Relaxed surfaces of Mo2AlSi3 (P3112)

Miller indices refer to the conventional cell with roughly a = 4.7 Å, c = 13.1 Å. A slab's termination, or an adsorbate's site, needn't be the most stable one. Unless it was free, the lattice is the bulk crystal's, which may come from another functional.

A (0001) slab (3 Al, 6 Mo and 9 Si atoms), relaxed in r2SCAN with the first 6 atoms held:
18
Lattice="4.6698 0 0 -2.3349 4.0441 0 0 0 25.4649" pbc="T T F"
Si 3.546 0.649 11.644
Mo 1.193 2.007 11.644
Si -1.189 3.383 11.644
Si 1.162 0.671 13.821
Mo -1.148 2.033 13.821
Al 1.211 3.395 13.821
Si 1.205 0.64 7.258
Mo 3.458 2.028 7.327
Si 1.102 3.385 7.302
Al -0.001 1.297 9.435
Si 2.341 2.705 9.442
Mo -0.004 4.026 9.506
Mo 2.333 0.036 15.977
Si -0.004 1.313 16.002
Si 2.357 2.782 16.015
Mo 1.176 2.025 18.039
Si 3.477 0.67 18.195
Al -1.17 3.359 18.287

A (11-22) slab (15 Al, 30 Mo and 45 Si atoms), relaxed in r2SCAN:
90
Lattice="8.0883 0 0 0 13.8716 0 0 0 24.1894" pbc="T T F"
Al 7.505 13.585 7.279
Si 0.685 6.519 7.36
Si 4.746 13.507 7.401
Si 3.491 6.583 7.484
Mo 6.088 6.585 7.507
Al 5.278 9.077 7.488
Mo 2.07 13.49 7.494
Si 6.55 2.004 7.699
Si 1.468 2.081 7.693
Si 2.461 8.931 7.671
Mo 4.041 2.05 7.803
Mo 8.011 8.906 7.781
Al 7.435 4.431 7.87
Si 4.733 4.488 7.927
Si 0.6 11.451 7.955
Mo 2.094 4.512 8.095
Si 3.393 11.519 8.111
Mo 6.07 11.494 8.177
Si 0.691 0.395 9.496
Mo 2.002 7.313 9.548
Si 4.746 7.371 9.493
Al 3.406 0.41 9.62
Mo 6.083 0.381 9.59
Si 7.45 7.331 9.605
Mo 0.008 2.847 9.84
Mo 3.985 9.795 9.84
Si 2.746 2.836 9.923
Si 5.351 2.849 9.864
Al 1.256 9.799 9.851
Si 6.719 9.753 9.884
Si 0.683 5.256 10.23
Al 3.447 5.26 10.183
Mo 6.102 5.267 10.249
Si 7.461 12.176 10.193
Mo 2.01 12.227 10.314
Si 4.704 12.227 10.312
Si 4.73 1.189 11.742
Si 0.659 8.114 11.704
Si 3.386 8.127 11.737
Mo 6.053 8.112 11.701
Mo 2.037 1.197 11.758
Al 7.46 1.199 11.766
Si 1.308 3.622 12.095
Mo 4.08 3.622 12.095
Si 6.782 3.622 12.095
Si 2.678 10.558 12.095
Al 5.324 10.558 12.095
Mo 8.062 10.558 12.095
Mo 2.037 6.047 12.432
Al 7.46 6.045 12.424
Si 4.73 6.055 12.447
Si 0.659 13.002 12.486
Si 3.386 12.989 12.452
Mo 6.053 13.004 12.488
Mo 6.102 1.977 13.94
Mo 2.01 8.888 13.876
Si 4.704 8.889 13.877
Si 0.683 1.987 13.959
Al 3.447 1.984 14.006
Si 7.461 8.94 13.996
Mo 0.008 4.397 14.349
Si 2.746 4.408 14.266
Si 5.351 4.395 14.325
Al 1.256 11.317 14.339
Mo 3.985 11.32 14.35
Si 6.719 11.363 14.305
Al 3.406 6.834 14.57
Mo 6.083 6.863 14.599
Mo 2.002 13.802 14.642
Si 7.45 13.785 14.585
Si 0.691 6.849 14.693
Si 4.746 13.744 14.696
Mo 6.07 9.621 16.013
Mo 2.094 2.732 16.094
Si 3.393 9.597 16.079
Si 0.6 9.665 16.235
Si 4.733 2.756 16.262
Al 7.435 2.813 16.319
Mo 4.041 5.194 16.386
Mo 8.011 12.21 16.409
Si 1.468 5.163 16.497
Si 6.55 5.24 16.491
Si 2.461 12.185 16.519
Si 3.491 0.661 16.706
Mo 6.088 0.659 16.683
Mo 2.07 7.626 16.696
Al 5.278 12.039 16.701
Si 0.685 0.725 16.83
Si 4.746 7.608 16.789
Al 7.505 7.531 16.91

A (2-1-12) slab (15 Al, 30 Mo and 45 Si atoms), relaxed in r2SCAN:
90
Lattice="8.0883 0 0 0 13.8716 0 0 0 24.1891" pbc="T T F"
Al 3.264 4.454 7.16
Si 0.582 4.465 7.412
Si 7.331 11.377 7.419
Mo 6.053 4.452 7.455
Mo 1.967 11.301 7.534
Si 4.585 11.425 7.485
Al 5.551 8.952 7.553
Si 6.74 1.978 7.663
Si 1.637 2.093 7.672
Si 2.63 8.856 7.69
Mo 4.189 2.121 7.831
Mo 0.069 9.04 7.821
Al 3.298 13.546 7.827
Si 4.637 6.459 8.001
Si 7.41 6.571 7.994
Mo 1.959 6.498 8.123
Si 0.654 13.345 8.064
Mo 6.04 13.447 8.105
Al 7.415 3.682 9.501
Si 3.343 10.615 9.523
Mo 2.041 3.727 9.562
Si 4.702 3.731 9.592
Si 0.641 10.623 9.645
Mo 6.034 10.61 9.579
Mo 0.102 1.231 9.82
Mo 4.08 8.175 9.835
Si 2.803 1.251 9.856
Si 5.399 1.272 9.913
Al 1.328 8.194 9.933
Si 6.792 8.193 9.863
Si 0.612 5.776 10.185
Mo 6.044 5.775 10.236
Si 4.679 12.718 10.181
Si 3.365 5.768 10.266
Mo 2.027 12.697 10.286
Al 7.408 12.679 10.291
Si 0.674 2.909 11.722
Al 3.401 2.921 11.721
Mo 6.094 2.911 11.718
Si 7.418 9.853 11.731
Mo 2.018 9.842 11.769
Si 4.695 9.838 11.768
Si 1.352 0.478 12.095
Mo 4.092 0.478 12.095
Si 6.829 0.478 12.095
Si 2.726 7.414 12.095
Al 5.358 7.414 12.095
Mo 8.073 7.414 12.095
Mo 2.018 4.986 12.42
Si 4.695 4.989 12.421
Si 7.418 4.974 12.458
Si 0.674 11.918 12.467
Al 3.401 11.907 12.469
Mo 6.094 11.917 12.471
Mo 2.027 2.13 13.903
Al 7.408 2.148 13.898
Si 3.365 9.059 13.923
Si 4.679 2.109 14.008
Si 0.612 9.051 14.004
Mo 6.044 9.052 13.953
Al 1.328 6.633 14.256
Si 6.792 6.634 14.326
Si 2.803 13.576 14.333
Si 5.399 13.555 14.276
Mo 4.08 6.652 14.354
Mo 0.102 13.596 14.369
Si 0.641 4.204 14.545
Mo 6.034 4.218 14.61
Mo 2.041 11.101 14.628
Si 4.702 11.096 14.597
Si 3.343 4.212 14.666
Al 7.415 11.145 14.688
Mo 6.04 1.38 16.084
Si 0.654 1.482 16.125
Mo 1.959 8.33 16.066
Si 7.41 8.256 16.195
Si 4.637 8.368 16.188
Al 3.298 1.281 16.362
Mo 0.069 5.787 16.368
Mo 4.189 12.706 16.358
Si 2.63 5.971 16.499
Si 1.637 12.735 16.517
Si 6.74 12.85 16.526
Al 5.551 5.876 16.636
Si 4.585 3.402 16.705
Mo 1.967 3.526 16.655
Mo 6.053 10.376 16.734
Si 7.331 3.45 16.77
Si 0.582 10.362 16.777
Al 3.264 10.373 17.029

A (10-10) slab (9 Al, 18 Mo and 27 Si atoms), relaxed in r2SCAN with the first 20 atoms held:
54
Lattice="4.6698 0 0 0 13.0619 0 0 0 26.6599" pbc="T T F"
Mo 2.335 0 11.334
Mo 2.335 6.531 11.282
Si 1.146 2.177 11.973
Al 3.546 4.354 11.96
Al 1.124 8.708 11.96
Si 3.524 10.885 11.973
Si 0 6.531 12.609
Si 0 0 12.654
Mo 3.528 2.177 13.349
Mo 1.187 4.354 13.322
Mo 3.483 8.708 13.322
Mo 1.141 10.885 13.349
Si 2.335 6.531 14.033
Al 2.335 0 14.058
Si 1.211 2.177 14.707
Si 3.497 4.354 14.685
Si 1.173 8.708 14.685
Si 3.459 10.885 14.707
Mo 0 6.531 15.326
Mo 0 0 15.378
Mo 0 0 7.529
Si 3.624 2.159 8.006
Al 1.052 4.444 8.048
Al 3.618 8.618 8.048
Si 1.046 10.903 8.006
Si 2.335 0 8.562
Si 2.335 6.531 8.674
Mo 1.194 2.151 9.332
Mo 3.485 4.336 9.277
Mo 1.185 8.726 9.277
Mo 3.475 10.911 9.332
Si 0 6.531 9.959
Al 0 0 10.08
Si 3.542 2.175 10.664
Si 1.135 4.355 10.667
Si 3.535 8.707 10.667
Si 1.128 10.886 10.664
Si 3.462 2.175 15.991
Al 1.197 4.343 16.002
Al 3.473 8.719 16.002
Si 1.207 10.886 15.991
Si 2.335 6.531 16.552
Si 2.335 0 16.716
Mo 1.182 2.19 17.394
Mo 3.498 4.407 17.357
Mo 1.172 8.654 17.357
Mo 3.488 10.872 17.394
Si 0 6.531 18.058
Al 0 0 18.161
Si 3.446 2.204 18.516
Si 1.224 10.858 18.516
Si 1.227 4.385 18.667
Si 3.443 8.677 18.667
Mo 2.335 6.531 19.068

A (10-12) slab (9 Al, 18 Mo and 27 Si atoms), relaxed in r2SCAN with the first 22 atoms held:
54
Lattice="4.6698 0 0 0 15.3634 0 0 0 24.9377" pbc="T T F"
Al 3.459 4.933 10.728
Si 1.146 12.608 10.739
Si 3.459 7.467 10.771
Si 1.162 15.16 10.752
Si 0 1.991 11.344
Al 2.335 9.659 11.365
Mo 1.148 4.216 11.886
Si 1.189 6.777 11.885
Mo 3.528 11.884 11.908
Al 3.546 14.465 11.874
Mo 2.335 1.31 12.443
Mo 0 8.964 12.488
Si 3.508 3.499 13.044
Mo 1.187 13.748 13.032
Mo 3.476 6.053 13.055
Si 1.211 11.169 13.063
Si 0 0.611 13.572
Si 2.335 8.27 13.61
Al 1.124 2.804 14.167
Si 1.124 5.338 14.209
Si 3.481 10.479 14.177
Si 3.497 13.031 14.191
Al 1.17 6.429 7.3
Si 3.594 14.239 7.531
Al 4.642 11.725 7.886
Si 2.38 4.16 8.057
Al 1.145 1.257 8.333
Mo 3.514 6.432 8.528
Si 3.346 8.918 8.484
Mo 1.247 14.016 8.515
Mo 0.025 3.441 9.053
Mo 2.341 11.084 9.109
Mo 3.537 0.503 9.614
Mo 1.122 8.144 9.624
Si 1.15 5.605 9.664
Si 3.558 13.233 9.681
Si 2.34 2.693 10.094
Si 4.668 10.363 10.122
Al 0.004 7.566 14.819
Si 2.321 15.25 14.807
Si 3.52 4.674 15.216
Al 1.19 12.4 15.213
Mo 3.491 2.074 15.316
Mo 1.186 9.787 15.34
Mo 2.343 6.807 15.921
Mo 4.659 14.598 15.884
Si 1.077 1.413 16.408
Si 3.397 9.058 16.43
Mo 3.519 11.591 16.449
Mo 1.18 3.918 16.485
Si 2.367 13.893 16.932
Si 0.023 6.17 16.951
Si 3.514 3.9 17.46
Si 1.183 11.577 17.458

A (11-20) slab (15 Al, 30 Mo and 45 Si atoms), relaxed in r2SCAN:
90
Lattice="8.0883 0 0 0 13.0619 0 0 0 26.2976" pbc="T T F"
Al 7.461 0.131 7.316
Si 3.335 10.886 7.446
Si 4.72 13.028 7.429
Si 0.573 10.974 7.506
Mo 2.041 12.999 7.497
Mo 6.065 10.912 7.573
Al 1.559 8.636 8.373
Si 6.504 2.137 8.48
Si 1.422 2.174 8.5
Si 6.697 8.664 8.536
Mo 3.998 2.132 8.593
Mo 4.158 8.822 8.588
Al 7.401 4.35 9.427
Si 4.668 4.405 9.516
Si 3.415 6.533 9.531
Si 0.661 0.01 9.648
Si 0.629 6.472 9.571
Mo 2.07 4.332 9.655
Mo 6.023 6.554 9.683
Mo 1.996 10.87 9.746
Si 7.427 10.866 9.696
Mo 6.067 13.029 9.73
Si 4.689 10.897 9.804
Al 3.382 13.042 9.767
Si 2.708 2.163 10.848
Si 5.311 2.199 10.792
Mo 8.059 2.202 10.772
Mo 0.065 8.676 10.783
Si 2.786 8.692 10.797
Al 5.409 8.722 10.869
Al 3.408 4.35 11.886
Mo 6.083 4.345 11.936
Si 0.667 4.362 11.916
Mo 2 6.535 11.908
Si 4.68 6.53 11.871
Si 7.413 6.52 11.943
Mo 2.024 0.004 12.041
Si 4.726 0.007 12.029
Si 3.373 10.887 12.024
Al 7.457 0.016 12.058
Si 0.648 10.887 12.074
Mo 6.071 10.894 12.059
Si 1.272 2.177 13.149
Mo 4.049 2.177 13.149
Si 6.74 2.177 13.149
Al 1.356 8.708 13.149
Mo 4.053 8.708 13.149
Si 6.808 8.708 13.149
Al 7.457 4.338 14.24
Si 0.648 6.529 14.223
Mo 6.071 6.522 14.238
Si 4.726 4.347 14.269
Mo 2.024 4.35 14.256
Si 3.373 6.529 14.274
Al 3.408 0.004 14.412
Mo 6.083 0.009 14.362
Mo 2 10.881 14.39
Si 4.68 10.885 14.426
Si 7.413 10.896 14.354
Si 0.667 13.054 14.382
Si 2.708 2.191 15.449
Al 5.409 8.693 15.428
Si 5.311 2.155 15.506
Mo 8.059 2.152 15.525
Mo 0.065 8.74 15.514
Si 2.786 8.724 15.501
Al 3.382 4.374 16.531
Si 4.689 6.519 16.494
Mo 2.07 0.022 16.642
Si 0.661 4.344 16.649
Mo 6.067 4.386 16.568
Mo 1.996 6.545 16.551
Si 7.427 6.549 16.602
Mo 6.023 10.862 16.615
Si 0.629 10.944 16.726
Si 3.415 10.883 16.767
Si 4.668 13.011 16.782
Al 7.401 0.004 16.871
Mo 3.998 2.222 17.705
Mo 4.158 8.593 17.71
Si 1.422 2.18 17.798
Si 6.504 2.217 17.818
Si 6.697 8.752 17.762
Al 1.559 8.78 17.924
Mo 6.065 6.504 18.725
Mo 2.041 4.417 18.8
Si 0.573 6.442 18.791
Si 4.72 4.388 18.869
Si 3.335 6.53 18.852
Al 7.461 4.223 18.981

A (2-1-11) slab (15 Al, 30 Mo and 45 Si atoms), relaxed in r2SCAN with the first 36 atoms held:
90
Lattice="8.0883 0 0 4.0441 13.269 0 0 0 25.7104" pbc="T T F"
Si 2.702 8.161 10.738
Al 5.342 8.161 10.738
Mo 8.066 8.161 10.738
Al 3.395 3.677 11.078
Mo 6.078 3.673 11.101
Si 8.759 3.669 11.126
Mo 2.007 5.817 11.478
Si 4.693 5.82 11.461
Si 7.427 5.809 11.525
Si 1.323 1.321 11.887
Mo 4.074 1.321 11.887
Si 6.791 1.321 11.887
Si 3.383 10.103 12.249
Mo 6.051 10.094 12.296
Si 8.737 10.091 12.313
Si 4.715 12.243 12.648
Al 7.439 12.234 12.696
Mo 10.122 12.238 12.672
Mo 4.022 7.75 13.036
Si 6.746 7.75 13.036
Al 9.386 7.75 13.036
Mo 2.033 3.262 13.4
Si 4.715 3.258 13.424
Al 7.439 3.267 13.376
Si 3.383 5.398 13.824
Mo 6.051 5.406 13.777
Si 8.737 5.41 13.759
Si 2.746 0.91 14.185
Si 5.367 0.91 14.185
Mo 8.118 0.91 14.185
Si 7.427 9.692 14.547
Si 4.693 9.68 14.611
Mo 10.095 9.683 14.594
Si 8.759 11.832 14.946
Mo 6.078 11.827 14.971
Al 11.484 11.823 14.994
Si 6.578 1.95 7.334
Si 1.605 2.15 7.43
Mo 4.099 2.235 7.431
Si 8.593 10.926 7.82
Si 11.362 10.879 7.755
Mo 5.987 10.844 7.883
Al 7.339 13.101 7.867
Si 4.668 12.96 8.102
Mo 10.061 12.981 8.136
Al 9.569 8.514 8.321
Si 6.647 8.491 8.459
Mo 4.086 8.651 8.548
Al 7.369 4.068 8.643
Si 4.644 4.165 8.817
Mo 2.058 4.084 8.906
Si 8.677 6.167 9.192
Si 3.383 6.257 9.153
Mo 6.016 6.227 9.268
Mo 8.118 1.728 9.528
Si 2.775 1.699 9.601
Si 5.363 1.779 9.58
Si 7.368 10.493 9.97
Mo 10.057 10.488 10.03
Si 4.663 10.516 10.075
Si 8.704 12.665 10.291
Al 11.434 12.648 10.394
Mo 6.048 12.661 10.381
Al 5.373 7.341 15.293
Si 2.761 7.363 15.356
Mo 8.128 7.372 15.387
Si 8.773 2.836 15.741
Al 3.394 2.883 15.651
Mo 6.093 2.86 15.68
Mo 2.008 5.026 16.041
Si 4.718 4.999 16.001
Si 7.428 5.011 16.103
Si 1.454 0.484 16.544
Mo 4.071 0.515 16.458
Si 6.655 0.492 16.486
Mo 6.007 9.292 16.801
Si 8.661 9.373 16.895
Si 3.352 9.235 16.953
Mo 10.11 11.4 17.134
Si 4.602 11.336 17.219
Al 7.318 11.504 17.417
Mo 4.143 6.857 17.524
Si 6.688 7.029 17.611
Al 9.626 6.997 17.744
Mo 2.063 2.529 17.871
Si 4.751 2.497 17.936
Al 7.482 2.376 18.023
Si 8.69 4.546 18.24
Mo 6.086 4.632 18.193
Si 3.351 4.608 18.291

A (11-21) slab (15 Al, 30 Mo and 45 Si atoms), relaxed in r2SCAN with the first 36 atoms held:
90
Lattice="8.0883 0 0 -4.0441 13.269 0 0 0 25.6944" pbc="T T F"
Si 0.649 7.449 10.7
Mo -2.037 7.452 10.717
Si 3.383 7.46 10.764
Al -0.649 5.306 11.083
Mo 2.033 5.31 11.107
Si 4.715 5.314 11.131
Al -2.746 9.805 11.509
Mo -0.023 9.805 11.509
Si 2.702 9.805 11.509
Si 0.671 1.026 11.887
Al 3.395 1.035 11.935
Mo 6.078 1.031 11.911
Si 3.383 12.149 12.254
Mo -2.037 12.158 12.301
Si 0.649 12.161 12.318
Mo 0.03 3.376 12.658
Si 2.746 3.376 12.658
Si 5.367 3.376 12.658
Mo 2.007 7.863 13.016
Si 4.693 7.859 12.998
Si -0.662 7.871 13.063
Si 0.671 5.725 13.429
Al 3.395 5.716 13.382
Mo 6.078 5.721 13.405
Si -1.342 10.216 13.807
Al 1.298 10.216 13.807
Mo 4.022 10.216 13.807
Mo 2.033 1.441 14.21
Si 4.715 1.437 14.185
Al 7.439 1.446 14.233
Si -3.395 12.572 14.616
Si -0.662 12.56 14.552
Mo 2.007 12.569 14.599
Si 1.323 3.786 14.957
Mo 4.074 3.786 14.957
Si 6.791 3.786 14.957
Al 3.383 0.393 7.23
Si 0.656 0.22 7.388
Mo 6.064 0.229 7.451
Si 3.311 11.383 7.788
Si 0.531 11.554 7.771
Mo -2.052 11.429 7.887
Si 2.457 2.549 8.072
Si 5.47 2.615 8.069
Mo -0.046 2.552 8.177
Si -0.539 7.01 8.545
Si 4.705 7.05 8.458
Al 3.415 4.876 8.64
Mo 2.04 7.021 8.622
Si 0.687 4.907 8.704
Mo 6.136 4.919 8.87
Al 1.288 9.418 9.04
Si -1.451 9.369 9.199
Mo 4.04 9.4 9.195
Si 4.694 0.637 9.557
Mo 2.008 0.615 9.651
Al 7.411 0.618 9.673
Si -0.688 11.737 9.984
Mo 1.968 11.745 10.031
Si -3.411 11.759 10.048
Si 1.277 2.999 10.342
Mo 4.036 2.994 10.321
Si 6.772 2.961 10.39
Mo -2.026 8.268 15.279
Si 0.665 8.279 15.284
Si 3.416 8.299 15.389
Al -0.634 6.138 15.646
Si 4.736 6.133 15.748
Mo 2.04 6.157 15.665
Al -2.751 10.584 16.106
Mo 0.008 10.635 16.145
Si 2.72 10.664 16.115
Mo 6.123 1.863 16.458
Si 0.639 1.825 16.556
Al 3.378 1.899 16.654
Mo -2.053 12.964 16.765
Si 0.623 13.016 16.872
Si 3.438 12.968 16.875
Mo 0.005 4.218 17.151
Si 2.517 4.248 17.245
Si 5.507 4.194 17.258
Mo 2.032 8.643 17.48
Si -0.651 8.647 17.551
Si 4.653 8.646 17.667
Mo -1.97 6.576 17.864
Al 3.457 6.444 18.047
Si 0.703 6.546 17.955
Mo 4.044 10.995 18.296
Si -1.515 11.124 18.321
Al 1.395 11.02 18.469

A (2-1-11) slab (30 Al, 60 Mo and 90 Si atoms), relaxed in r2SCAN:
180
Lattice="8.0883 0 0 0 26.5379 0 0 0 26.0723" pbc="T T F"
Si 6.579 1.936 7.334
Si 1.619 2.142 7.437
Mo 4.107 2.213 7.436
Si 3.391 10.892 7.797
Si 7.29 24.127 7.769
Si 4.534 24.18 7.828
Si 0.641 10.946 7.852
Mo 6.121 10.875 7.901
Mo 1.925 24.095 7.905
Al 3.283 26.353 7.871
Si 4.781 13.005 8.149
Al 7.522 13.124 8.063
Si 0.612 26.203 8.114
Mo 6.011 26.237 8.14
Mo 2.099 12.964 8.214
Al 1.604 8.508 8.326
Al 5.528 21.785 8.31
Si 6.752 8.507 8.479
Si 2.601 21.733 8.474
Al 7.407 4.063 8.616
Mo 4.206 8.655 8.564
Al 3.228 17.265 8.649
Mo 0.046 21.919 8.566
Si 4.688 4.157 8.795
Mo 2.096 4.089 8.887
Si 0.503 17.434 8.852
Mo 6.02 17.369 8.921
Si 0.638 6.165 9.138
Si 3.439 6.257 9.096
Si 7.335 19.541 9.106
Mo 6.066 6.237 9.249
Si 4.568 19.41 9.155
Mo 1.904 19.479 9.255
Mo 0.036 1.712 9.517
Si 1.432 15.004 9.516
Si 2.778 1.689 9.607
Si 5.367 1.764 9.585
Mo 4.057 14.981 9.602
Si 6.642 15.006 9.556
Si 7.471 10.495 9.997
Mo 5.996 23.746 10.045
Si 3.307 23.751 9.985
Mo 2.051 10.473 10.054
Si 4.755 10.502 10.107
Si 0.597 23.779 10.107
Si 0.721 12.655 10.346
Si 4.647 25.922 10.295
Al 3.431 12.613 10.448
Mo 6.122 12.637 10.406
Mo 1.989 25.92 10.394
Al 7.372 25.912 10.406
Mo 0.102 8.136 10.698
Si 2.831 8.144 10.718
Mo 4.041 21.4 10.693
Si 6.757 21.416 10.72
Al 5.446 8.165 10.791
Al 1.296 21.435 10.791
Si 0.703 3.676 11.051
Al 3.43 3.678 11.067
Mo 6.119 3.658 11.087
Mo 1.979 16.941 11.085
Al 7.376 16.928 11.073
Si 4.663 16.955 11.097
Si 4.722 5.83 11.406
Si 0.57 19.091 11.413
Mo 2.041 5.836 11.452
Si 7.459 5.802 11.476
Si 3.309 19.078 11.485
Mo 5.993 19.096 11.458
Si 1.306 1.321 11.893
Mo 4.071 1.309 11.891
Si 6.783 1.319 11.903
Mo 0.03 14.583 11.864
Si 2.734 14.598 11.868
Si 5.344 14.593 11.862
Si 3.422 10.098 12.296
Mo 6.112 10.096 12.336
Mo 1.979 23.366 12.333
Si 4.65 23.36 12.334
Si 7.37 23.364 12.286
Si 0.7 10.083 12.35
Mo 2.069 12.246 12.699
Si 4.765 12.247 12.688
Al 7.495 12.229 12.724
Si 0.635 25.51 12.665
Al 3.365 25.506 12.699
Mo 6.046 25.518 12.684
Al 1.389 7.75 13.036
Mo 4.092 7.75 13.036
Si 6.843 7.75 13.036
Si 2.698 21.019 13.036
Al 5.325 21.019 13.036
Mo 8.031 21.019 13.036
Al 7.495 3.271 13.348
Mo 2.069 3.255 13.374
Si 4.765 3.254 13.385
Si 0.635 16.529 13.407
Al 3.365 16.533 13.373
Mo 6.046 16.52 13.388
Si 0.7 5.417 13.722
Mo 6.112 5.405 13.737
Mo 1.979 18.672 13.74
Si 4.65 18.679 13.738
Si 3.422 5.403 13.776
Si 7.37 18.674 13.786
Mo 0.03 0.918 14.209
Si 2.734 0.902 14.204
Si 5.344 0.907 14.21
Si 1.306 14.179 14.179
Mo 4.071 14.192 14.181
Si 6.783 14.182 14.169
Mo 2.041 9.665 14.62
Si 7.459 9.698 14.596
Mo 5.993 22.943 14.615
Si 3.309 22.961 14.587
Si 4.722 9.671 14.667
Si 0.57 22.947 14.659
Si 0.703 11.825 15.022
Al 3.43 11.823 15.005
Mo 6.119 11.843 14.986
Mo 1.979 25.098 14.987
Si 4.663 25.083 14.975
Al 7.376 25.111 15
Al 5.446 7.336 15.282
Al 1.296 20.604 15.281
Mo 0.102 7.365 15.374
Si 2.831 7.357 15.354
Mo 4.041 20.638 15.379
Si 6.757 20.623 15.352
Al 3.431 2.887 15.624
Si 0.721 2.846 15.726
Mo 6.122 2.863 15.666
Mo 1.989 16.119 15.678
Al 7.372 16.126 15.666
Si 4.647 16.116 15.777
Mo 2.051 5.027 16.018
Si 4.755 4.998 15.966
Si 0.597 18.26 15.965
Mo 5.996 18.292 16.028
Si 7.471 5.006 16.075
Si 3.307 18.288 16.087
Mo 4.057 0.52 16.47
Si 6.642 0.495 16.516
Si 5.367 13.737 16.487
Si 2.778 13.812 16.465
Si 1.432 0.496 16.556
Mo 0.036 13.789 16.555
Mo 6.066 9.264 16.824
Mo 1.904 22.559 16.818
Si 0.638 9.336 16.935
Si 4.568 22.629 16.917
Si 3.439 9.243 16.977
Si 7.335 22.498 16.966
Mo 2.096 11.412 17.186
Si 0.503 24.604 17.22
Mo 6.02 24.669 17.151
Si 4.688 11.343 17.278
Al 3.228 24.774 17.423
Mo 4.206 6.846 17.509
Al 7.407 11.437 17.457
Mo 0.046 20.119 17.507
Si 6.752 6.994 17.593
Si 2.601 20.305 17.598
Al 1.604 6.992 17.746
Al 5.528 20.254 17.762
Mo 2.099 2.537 17.858
Si 4.781 2.496 17.923
Mo 6.011 15.801 17.932
Al 7.522 2.377 18.009
Si 0.612 15.835 17.958
Si 0.641 4.554 18.22
Mo 6.121 4.626 18.172
Al 3.283 15.685 18.202
Mo 1.925 17.943 18.167
Si 4.534 17.859 18.245
Si 3.391 4.609 18.275
Si 7.29 17.911 18.304
Mo 4.107 13.288 18.636
Si 1.619 13.359 18.635
Si 6.579 13.565 18.738
